Relaxed crystal structures

Cu2ZnNiO5 (Cmmm), relaxed in r2SCAN+U:
{"group": "Cmmm", "cell": {"a": 3.631, "b": 16.079, "c": 3.95}, "sites": [["Cu", "4i", 0, 0.3165, 0], ["Zn", "2c", 0.5, 0, 0.5], ["Ni", "2a", 0, 0, 0], ["O", "2d", 0, 0, 0.5], ["O", "4i", 0, 0.2014, 0], ["O", "4i", 0, 0.4276, 0]]}

Cu2ZnNiO5 (P1), relaxed in r2SCAN+U:
{"group": "P1", "cell": {"a": 3.092, "b": 6.071, "c": 6.309, "alpha": 100.41, "beta": 104.47, "gamma": 59.01}, "sites": [["Cu", "1a", 0.522, 0.182, 0.395], ["Cu", "1a", 0.0622, 0.7431, 0.6042], ["Ni", "1a", 0.5582, 0.5999, 0.1899], ["Zn", "1a", 0.1494, 0.3192, 0.8197], ["O", "1a", 0.293, 0.3374, 0.139], ["O", "1a", 0.3863, 0.5958, 0.865], ["O", "1a", -0.1027, 0.8371, 0.3122], ["O", "1a", 0.8368, 0.0855, 0.6837], ["O", "1a", -0.02, 0.4645, 0.4978]]}

Cu2ZnNiO5 (R-3m), relaxed in r2SCAN+U:
{"group": "R-3m", "cell": {"a": 5.861, "c": 71.125}, "sites": [["Cu", "9e", 0.5, 0, 0], ["Cu", "18h", 0.8354, 0.1646, 0.0664], ["Cu", "18h", 0.1643, 0.8357, 0.1337], ["Cu", "3b", 0, 0, 0.5], ["Ni", "6c", "2/3", "1/3", 0.0332], ["Ni", "18h", 0.4999, 0.5001, 0.1001], ["Zn", "6c", 0, 0, 0.1001], ["Zn", "6c", 0, 0, 0.0245], ["Zn", "6c", "1/3", "2/3", 0.0425], ["Zn", "6c", "2/3", "1/3", 0.1571], ["O", "6c", "1/3", "2/3", 0.0147], ["O", "18h", 0.8178, 0.1822, 0.0161], ["O", "6c", 0, 0, 0.0523], ["O", "18h", 0.5172, 0.4828, 0.0506], ["O", "6c", "2/3", "1/3", 0.0836], ["O", "18h", 0.1637, 0.8363, 0.0833], ["O", "6c", "1/3", "2/3", 0.1163], ["O", "18h", 0.8364, 0.1636, 0.1168], ["O", "6c", 0, 0, 0.1482], ["O", "18h", 0.4841, 0.5159, 0.1492]]}

Cu2ZnNiO5 (P2/m), relaxed in r2SCAN+U:
{"group": "P2/m", "cell": {"a": 5.897, "b": 5.868, "c": 20.544, "beta": 89.74}, "sites": [["Cu", "1a", 0, 0, 0], ["Cu", "1d", 0.5, 0, 0], ["Cu", "4o", 0.2485, 0.2503, 0.1002], ["Cu", "2n", -0.0013, 0.5, 0.1999], ["Cu", "2n", 0.4945, 0.5, 0.2005], ["Cu", "4o", 0.7442, 0.2475, 0.2964], ["Cu", "2m", 0.4908, 0, 0.3972], ["Zn", "2n", 0.7483, 0.5, 0.0501], ["Zn", "2m", 0.7477, 0, 0.1483], ["Zn", "2m", 0.2414, 0, 0.2508], ["Zn", "2n", 0.0261, 0.5, 0.3909], ["Ni", "2m", 0.0043, 0, 0.3972], ["Ni", "2n", 0.4931, 0.5, 0.3961], ["Ni", "4o", 0.2491, 0.2514, 0.5015], ["O", "4o", 0.2498, 0.2267, 0.0039], ["O", "2n", 0.4738, 0.5, 0.1037], ["O", "2n", 0.0219, 0.5, 0.104], ["O", "2m", 0.4745, 0, 0.0954], ["O", "2m", 0.0224, 0, 0.0955], ["O", "4o", 0.7456, 0.2748, 0.202], ["O", "4o", 0.247, 0.2733, 0.1958], ["O", "2m", 0.5178, 0, 0.3029], ["O", "2m", 0.9674, 0, 0.3015], ["O", "2n", 0.5235, 0.5, 0.2977], ["O", "2n", 0.9637, 0.5, 0.297], ["O", "4o", 0.2565, 0.2429, 0.4041], ["O", "4o", 0.7397, 0.2452, 0.3979], ["O", "1c", 0, 0, 0.5], ["O", "1g", 0.5, 0, 0.5], ["O", "1f", 0, 0.5, 0.5], ["O", "1h", 0.5, 0.5, 0.5]]}

Cu2ZnNiO5 (C2/m), relaxed in r2SCAN+U:
{"group": "C2/m", "cell": {"a": 21.016, "b": 2.998, "c": 5.746, "beta": 97.78}, "sites": [["Zn", "4i", 0.05, 0, 0.7726], ["Cu", "4i", 0.0959, 0.5, 0.2974], ["Cu", "4i", 0.1978, 0, 0.0934], ["Ni", "4i", 0.1992, 0, 0.6047], ["O", "4i", 0.9944, 0.5, 0.7547], ["O", "4i", 0.1066, 0, 0.0737], ["O", "4i", 0.1055, 0, 0.5275], ["O", "4i", 0.2079, 0.5, 0.8502], ["O", "4i", 0.2009, 0.5, 0.355]]}

Cu2ZnNiO5 (P-1), relaxed in r2SCAN+U:
{"group": "P-1", "cell": {"a": 5.865, "b": 5.015, "c": 6.546, "alpha": 101.05, "beta": 103.05, "gamma": 73.31}, "sites": [["Ni", "2i", 0.1373, 0.6341, 0.1916], ["Zn", "2i", 0.6323, 0.6533, 0.1692], ["Cu", "2i", 0.0437, 0.2108, 0.3872], ["Cu", "2i", 0.5468, 0.21, 0.3947], ["O", "2i", 0.9446, 0.36, 0.1236], ["O", "2i", 0.4404, 0.3676, 0.1412], ["O", "2i", 0.3469, 0.9195, 0.3251], ["O", "2i", 0.8544, 0.9165, 0.3194], ["O", "2i", 0.2374, 0.5081, 0.495]]}

Cu2ZnNiO5 (Cm), relaxed in r2SCAN+U:
{"group": "Cm", "cell": {"a": 10.146, "b": 5.875, "c": 24.039, "beta": 97.91}, "sites": [["Cu", "2a", 0.5, 0, 0], ["Cu", "4b", 0.2537, 0.2463, 0], ["Cu", "2a", 0.7016, 0, 0.0989], ["Cu", "2a", 0.9011, 0, 0.1983], ["Cu", "4b", 0.6508, 0.2504, 0.1983], ["Cu", "2a", 0.1006, 0, 0.2991], ["Cu", "2a", 0.2999, 0, 0.3982], ["Cu", "4b", 0.0499, 0.2502, 0.3983], ["Cu", "2a", 0.4985, 0, 0.4981], ["Cu", "2a", 0.7021, 0, 0.596], ["Cu", "4b", 0.4477, 0.2478, 0.5982], ["Cu", "2a", 0.903, 0, 0.6986], ["Zn", "2a", 0.0263, 0, 0.0721], ["Zn", "2a", 0.3768, 0, 0.1255], ["Zn", "2a", 0.4255, 0, 0.2726], ["Zn", "2a", 0.7751, 0, 0.3234], ["Zn", "2a", 0.825, 0, 0.4725], ["Zn", "2a", 0.1722, 0, 0.5243], ["Zn", "4b", 0.1569, 0.2392, 0.6963], ["Ni", "2a", 0.6, 0, 0.7957], ["Ni", "2a", 0.1042, 0, 0.7998], ["Ni", "4b", 0.8548, 0.2545, 0.7966], ["Ni", "2a", 0.3023, 0, 0.8973], ["Ni", "2a", 0.8058, 0, 0.9006], ["Ni", "4b", 0.552, 0.2537, 0.9005], ["O", "2a", 0.3495, 0, 0.0425], ["O", "2a", 0.8355, 0, 0.0462], ["O", "4b", 0.1087, 0.2733, 0.0463], ["O", "2a", 0.0533, 0, 0.1544], ["O", "2a", 0.5667, 0, 0.1509], ["O", "4b", 0.2947, 0.2724, 0.1508], ["O", "2a", 0.7483, 0, 0.2417], ["O", "2a", 0.2344, 0, 0.2461], ["O", "4b", 0.5076, 0.2737, 0.2462], ["O", "2a", 0.4525, 0, 0.3545], ["O", "2a", 0.9656, 0, 0.3506], ["O", "4b", 0.6935, 0.2724, 0.3504], ["O", "2a", 0.1474, 0, 0.4418], ["O", "2a", 0.6341, 0, 0.4458], ["O", "4b", 0.9057, 0.2726, 0.4456], ["O", "2a", 0.8547, 0, 0.5543], ["O", "2a", 0.3639, 0, 0.5509], ["O", "4b", 0.0908, 0.2727, 0.5497], ["O", "2a", 0.5567, 0, 0.6431], ["O", "2a", 0.0383, 0, 0.6481], ["O", "4b", 0.304, 0.2793, 0.6468], ["O", "2a", 0.2484, 0, 0.7513], ["O", "2a", 0.756, 0, 0.7477], ["O", "4b", 0.5074, 0.2645, 0.7501], ["O", "2a", 0.9531, 0, 0.852], ["O", "2a", 0.4571, 0, 0.8496], ["O", "4b", 0.2024, 0.2583, 0.8501], ["O", "2a", 0.6526, 0, 0.9508], ["O", "2a", 0.1605, 0, 0.9491], ["O", "4b", 0.8986, 0.2626, 0.9492]]}

MgZnGa2O5 (P2/m), no spin, relaxed in r2SCAN+U:
{"group": "P2/m", "cell": {"a": 5.933, "b": 5.895, "c": 20.763, "beta": 89.91}, "sites": [["Ga", "1a", 0, 0, 0], ["Ga", "1d", 0.5, 0, 0], ["Ga", "4o", 0.2498, 0.2508, 0.0997], ["Ga", "2n", 0.0006, 0.5, 0.1999], ["Ga", "2n", 0.4947, 0.5, 0.2013], ["Ga", "4o", 0.7482, 0.2458, 0.2956], ["Ga", "2m", 0.4847, 0, 0.3962], ["Zn", "2n", 0.7489, 0.5, 0.0507], ["Zn", "2m", 0.7495, 0, 0.1479], ["Zn", "2m", 0.2416, 0, 0.2502], ["Zn", "2n", 0.0317, 0.5, 0.3905], ["Mg", "2m", 0.0066, 0, 0.3979], ["Mg", "2n", 0.4917, 0.5, 0.3945], ["Mg", "4o", 0.2483, 0.2546, 0.5021], ["O", "4o", 0.2502, 0.2263, 0.0041], ["O", "2n", 0.4744, 0.5, 0.1047], ["O", "2n", 0.0239, 0.5, 0.1042], ["O", "2m", 0.4745, 0, 0.0953], ["O", "2m", 0.0248, 0, 0.0952], ["O", "4o", 0.7483, 0.2749, 0.2021], ["O", "4o", 0.2477, 0.2738, 0.1956], ["O", "2m", 0.5204, 0, 0.3034], ["O", "2m", 0.9649, 0, 0.3015], ["O", "2n", 0.5298, 0.5, 0.2965], ["O", "2n", 0.9677, 0.5, 0.2971], ["O", "4o", 0.2589, 0.2403, 0.4039], ["O", "4o", 0.7371, 0.2408, 0.3974], ["O", "1c", 0, 0, 0.5], ["O", "1g", 0.5, 0, 0.5], ["O", "1f", 0, 0.5, 0.5], ["O", "1h", 0.5, 0.5, 0.5]]}

MgZnGa2O5 (C2/m), no spin, relaxed in r2SCAN+U:
{"group": "C2/m", "cell": {"a": 21.782, "b": 2.936, "c": 5.818, "beta": 96.54}, "sites": [["Zn", "4i", 0.0526, 0, 0.7852], ["Ga", "4i", 0.0842, 0.5, 0.3043], ["Ga", "4i", 0.197, 0, 0.1023], ["Mg", "4i", 0.1959, 0, 0.6027], ["O", "4i", 0.9984, 0.5, 0.7551], ["O", "4i", 0.1094, 0, 0.0868], ["O", "4i", 0.1053, 0, 0.5243], ["O", "4i", 0.2071, 0.5, 0.8679], ["O", "4i", 0.2068, 0.5, 0.3437]]}

Cu2ZnNiO5 (Pna21), relaxed in r2SCAN+U:
{"group": "Pna2_1", "cell": {"a": 9.958, "b": 3.088, "c": 11.717}, "sites": [["Cu", "4a", 0.006, 0.132, 0], ["Cu", "4a", 0.2361, 0.3832, 0.1072], ["Zn", "4a", 0.0427, 0.3527, 0.7339], ["Ni", "4a", 0.2132, 0.3367, 0.3882], ["O", "4a", 0.0752, 0.1389, 0.1461], ["O", "4a", 0.0776, 0.812, 0.3615], ["O", "4a", 0.1287, 0.2177, 0.551], ["O", "4a", 0.1694, 0.3556, 0.9588], ["O", "4a", 0.1799, 0.8497, 0.746]]}

MgZnGa2O5 (Pna21), no spin, relaxed in r2SCAN+U:
{"group": "Pna2_1", "cell": {"a": 9.833, "b": 2.984, "c": 12.399}, "sites": [["Ga", "4a", 0.0052, 0.1665, 0], ["Ga", "4a", 0.2258, 0.7035, 0.1251], ["Zn", "4a", 0.0327, 0.6328, 0.768], ["Mg", "4a", 0.2147, 0.3452, 0.3774], ["O", "4a", 0.1077, 0.2021, 0.1456], ["O", "4a", 0.0782, 0.8384, 0.3575], ["O", "4a", 0.1208, 0.3404, 0.5407], ["O", "4a", 0.13, 0.667, 0.9687], ["O", "4a", 0.1735, 1.12, 0.754]]}

MgZnGa2O5 (P1), no spin, relaxed in r2SCAN+U:
{"group": "P1", "cell": {"a": 3.062, "b": 5.489, "c": 6.605, "alpha": 98.44, "beta": 98.48, "gamma": 63.57}, "sites": [["Ga", "1a", 0.522, 0.182, 0.395], ["Ga", "1a", 0.4165, 0.7755, 0.6302], ["Mg", "1a", 0.7359, 0.6202, 0.1912], ["Zn", "1a", 0.3519, 0.3555, 0.8599], ["O", "1a", 0.4332, 0.3609, 0.1626], ["O", "1a", 0.6485, 0.6199, 0.8811], ["O", "1a", 0.209, 0.9392, 0.3454], ["O", "1a", 0.7243, 0.0438, 0.6747], ["O", "1a", 0.0636, 0.533, 0.5131]]}
